Relaxed surfaces of Zn3V2O8 (Cmce)

Miller indices refer to the conventional cell with roughly a = 6.1 Å, b = 11.5 Å, c = 8.3 Å. A slab's termination, or an adsorbate's site, needn't be the most stable one. Unless it was free, the lattice is the bulk crystal's, which may come from another functional.

A (010) slab with OH added as an adsorbate (1 H, 33 O, 8 V and 12 Zn atoms, net moment 1 μB), relaxed in r2SCAN with the first 29 atoms held:
54
Lattice="6.0542 0 0 0 8.2417 0 0 0 26.0996" pbc="T T F"
O 3.027 1.831 5.945
O 0 2.386 6.133
Zn 3.027 3.532 6.662
O 1.444 4.477 7.101
O 4.61 4.477 7.101
V 3.027 0.743 7.246
O 1.665 7.991 7.155
O 4.389 7.991 7.155
V 0 3.423 7.317
Zn 1.509 6.267 7.842
Zn 4.545 6.267 7.842
O 3.027 1.789 8.729
O 0 2.504 8.817
O 3.027 6.052 9.057
O 0 6.248 9.071
Zn 1.521 2.047 10.032
Zn 4.533 2.047 10.032
O 1.376 8.221 10.421
O 4.678 8.221 10.421
O 1.655 4.132 10.457
O 4.399 4.132 10.457
V 3.027 5.122 10.505
V 0 7.233 10.492
O 3.027 2.022 11.706
O 0 2.095 11.699
Zn 0 4.116 11.78
Zn 3.027 8.237 11.819
O 0 6.143 11.894
O 3.027 6.215 11.9
O 1.378 0.035 13.146
O 4.679 0.039 13.148
V 0.003 1.029 13.123
O 1.661 4.074 13.149
V 3.026 3.082 13.157
O 4.394 4.071 13.151
Zn 1.515 6.17 13.488
Zn 4.544 6.17 13.48
O 0.006 1.981 14.552
O 3.022 2.236 14.686
O 0 5.909 14.743
O 3.034 6.423 14.715
Zn 1.462 2.194 15.909
Zn 4.601 2.195 15.887
V 3.041 7.405 16.17
O 1.641 0.221 16.263
O 4.422 0.236 16.263
V 6.05 5.048 16.279
O 1.35 4.055 16.399
O 4.702 4.05 16.404
Zn 0.01 8.09 17.222
O 0.026 1.786 17.454
O 6.039 6.267 17.522
O 3.052 6.473 17.47
H 6.038 2.325 18.25

A (010) slab with OH added as an adsorbate (1 H, 33 O, 8 V and 12 Zn atoms, net moment 1 μB), relaxed in r2SCAN with the first 29 atoms held:
54
Lattice="6.0542 0 0 0 8.2417 0 0 0 26.0996" pbc="T T F"
O 3.027 1.831 5.945
O 0 2.386 6.133
Zn 3.027 3.532 6.662
O 1.444 4.477 7.101
O 4.61 4.477 7.101
V 3.027 0.743 7.246
O 1.665 7.991 7.155
O 4.389 7.991 7.155
V 0 3.423 7.317
Zn 1.509 6.267 7.842
Zn 4.545 6.267 7.842
O 3.027 1.789 8.729
O 0 2.504 8.817
O 3.027 6.052 9.057
O 0 6.248 9.071
Zn 1.521 2.047 10.032
Zn 4.533 2.047 10.032
O 1.376 8.221 10.421
O 4.678 8.221 10.421
O 1.655 4.132 10.457
O 4.399 4.132 10.457
V 3.027 5.122 10.505
V 0 7.233 10.492
O 3.027 2.022 11.706
O 0 2.095 11.699
Zn 0 4.116 11.78
Zn 3.027 8.237 11.819
O 0 6.143 11.894
O 3.027 6.215 11.9
V 6.041 1.043 13.122
V 3.096 3.033 13.138
O 4.659 0.025 13.166
O 1.391 0.189 13.184
O 1.654 3.94 13.246
O 4.41 4.09 13.198
Zn 4.497 6.228 13.357
O 5.992 1.958 14.619
O 3.15 2.153 14.649
Zn 1.596 5.161 14.738
O 6.006 6.218 14.783
O 3.074 6.376 14.959
Zn 1.531 1.983 15.684
Zn 4.576 1.978 15.94
O 1.431 3.859 16.263
O 1.558 0.203 16.439
V 2.988 7.364 16.413
Zn 6.032 7.344 16.456
O 4.428 0.133 16.58
O 5.084 3.113 17.359
O 5.903 5.761 17.505
V 0.321 4.168 17.584
O 2.816 6.366 17.643
O 1.122 3.8 19.115
H 1.776 4.455 19.394

A (010) slab with OH added as an adsorbate (1 H, 33 O, 8 V and 12 Zn atoms, net moment 1 μB), relaxed in HSE06+D4 with the first 29 atoms held:
54
Lattice="6.0542 0 0 0 8.2417 0 0 0 26.0996" pbc="T T F"
O 3.027 1.831 5.945
O 0 2.386 6.133
Zn 3.027 3.532 6.662
O 1.444 4.477 7.101
O 4.61 4.477 7.101
V 3.027 0.743 7.246
O 1.665 7.991 7.155
O 4.389 7.991 7.155
V 0 3.423 7.317
Zn 1.509 6.267 7.842
Zn 4.545 6.267 7.842
O 3.027 1.789 8.729
O 0 2.504 8.817
O 3.027 6.052 9.057
O 0 6.248 9.071
Zn 1.521 2.047 10.032
Zn 4.533 2.047 10.032
O 1.376 8.221 10.421
O 4.678 8.221 10.421
O 1.655 4.132 10.457
O 4.399 4.132 10.457
V 3.027 5.122 10.505
V 0 7.233 10.492
O 3.027 2.022 11.706
O 0 2.095 11.699
Zn 0 4.116 11.78
Zn 3.027 8.237 11.819
O 0 6.143 11.894
O 3.027 6.215 11.9
O 1.36 0.044 13.139
O 4.701 0.047 13.131
V 0.005 1.03 13.098
V 3.028 3.087 13.136
O 1.674 4.063 13.138
O 4.381 4.067 13.144
Zn 1.499 6.162 13.475
Zn 4.539 6.177 13.474
O 0.012 1.987 14.506
O 3.028 2.257 14.649
O 3.011 6.401 14.676
O 6.045 5.858 14.8
Zn 4.586 2.031 15.82
Zn 1.46 2.1 15.857
O 4.512 0.086 16.14
V 3.091 7.348 16.149
O 1.747 0.2 16.341
V 0.053 5.082 16.332
O 1.282 3.996 16.446
O 4.753 3.897 16.606
Zn 0.057 8.047 17.216
O 5.985 1.795 17.396
O 3.189 6.347 17.366
O 0.133 6.181 17.568
H 6.022 2.383 18.151

A (010) slab (32 O, 8 V and 12 Zn atoms), relaxed in HSE06+D4 with the first 29 atoms held:
52
Lattice="6.0542 0 0 0 8.2417 0 0 0 26.0996" pbc="T T F"
O 3.027 1.831 5.945
O 0 2.386 6.133
Zn 3.027 3.532 6.662
O 1.444 4.477 7.101
O 4.61 4.477 7.101
V 3.027 0.743 7.246
O 1.665 7.991 7.155
O 4.389 7.991 7.155
V 0 3.423 7.317
Zn 1.509 6.267 7.842
Zn 4.545 6.267 7.842
O 3.027 1.789 8.729
O 0 2.504 8.817
O 3.027 6.052 9.057
O 0 6.248 9.071
Zn 1.521 2.047 10.032
Zn 4.533 2.047 10.032
O 1.376 8.221 10.421
O 4.678 8.221 10.421
O 1.655 4.132 10.457
O 4.399 4.132 10.457
V 3.027 5.122 10.505
V 0 7.233 10.492
O 3.027 2.022 11.706
O 0 2.095 11.699
Zn 0 4.116 11.78
Zn 3.027 8.237 11.819
O 0 6.143 11.894
O 3.027 6.215 11.9
O 1.354 0.028 13.131
O 4.7 0.028 13.131
V 0 1.007 13.079
V 3.027 3.107 13.09
O 1.67 4.084 13.163
O 4.384 4.084 13.163
Zn 1.506 6.167 13.566
Zn 4.549 6.167 13.566
O 0 1.931 14.513
O 3.027 2.13 14.499
O 0 5.887 14.849
O 3.027 6.645 14.768
Zn 1.519 2.151 15.72
Zn 4.535 2.151 15.72
V 0 4.859 16.328
V 3.027 7.553 16.258
O 1.349 3.877 16.418
O 4.705 3.877 16.418
O 1.592 0.354 16.47
O 4.462 0.354 16.47
Zn 0 7.674 16.934
O 3.027 6.525 17.427
O 0 5.949 17.608

A (010) slab with OH added as an adsorbate (1 H, 33 O, 8 V and 12 Zn atoms, net moment 1 μB), relaxed in HSE06+D4 with the first 29 atoms held:
54
Lattice="6.0542 0 0 0 8.2417 0 0 0 26.0996" pbc="T T F"
O 3.027 1.831 5.945
O 0 2.386 6.133
Zn 3.027 3.532 6.662
O 1.444 4.477 7.101
O 4.61 4.477 7.101
V 3.027 0.743 7.246
O 1.665 7.991 7.155
O 4.389 7.991 7.155
V 0 3.423 7.317
Zn 1.509 6.267 7.842
Zn 4.545 6.267 7.842
O 3.027 1.789 8.729
O 0 2.504 8.817
O 3.027 6.052 9.057
O 0 6.248 9.071
Zn 1.521 2.047 10.032
Zn 4.533 2.047 10.032
O 1.376 8.221 10.421
O 4.678 8.221 10.421
O 1.655 4.132 10.457
O 4.399 4.132 10.457
V 3.027 5.122 10.505
V 0 7.233 10.492
O 3.027 2.022 11.706
O 0 2.095 11.699
Zn 0 4.116 11.78
Zn 3.027 8.237 11.819
O 0 6.143 11.894
O 3.027 6.215 11.9
O 1.36 0.042 13.132
O 4.698 0.048 13.132
V 0.004 1.028 13.099
V 3.023 3.081 13.142
O 1.673 4.065 13.142
O 4.378 4.059 13.145
Zn 1.519 6.171 13.474
Zn 4.534 6.171 13.467
O 0.012 1.971 14.516
O 3.018 2.233 14.643
O 3.029 6.415 14.704
O 6.051 5.918 14.764
Zn 4.598 2.11 15.834
Zn 1.457 2.109 15.864
O 4.443 0.157 16.205
V 6.039 4.99 16.211
V 3.058 7.365 16.165
O 1.665 0.15 16.28
O 4.717 4.04 16.293
O 1.317 4.055 16.319
Zn 0.007 8.086 17.21
O 6.052 1.797 17.44
O 3.12 6.41 17.435
O 6.022 6.175 17.684
H 0.006 2.369 18.206
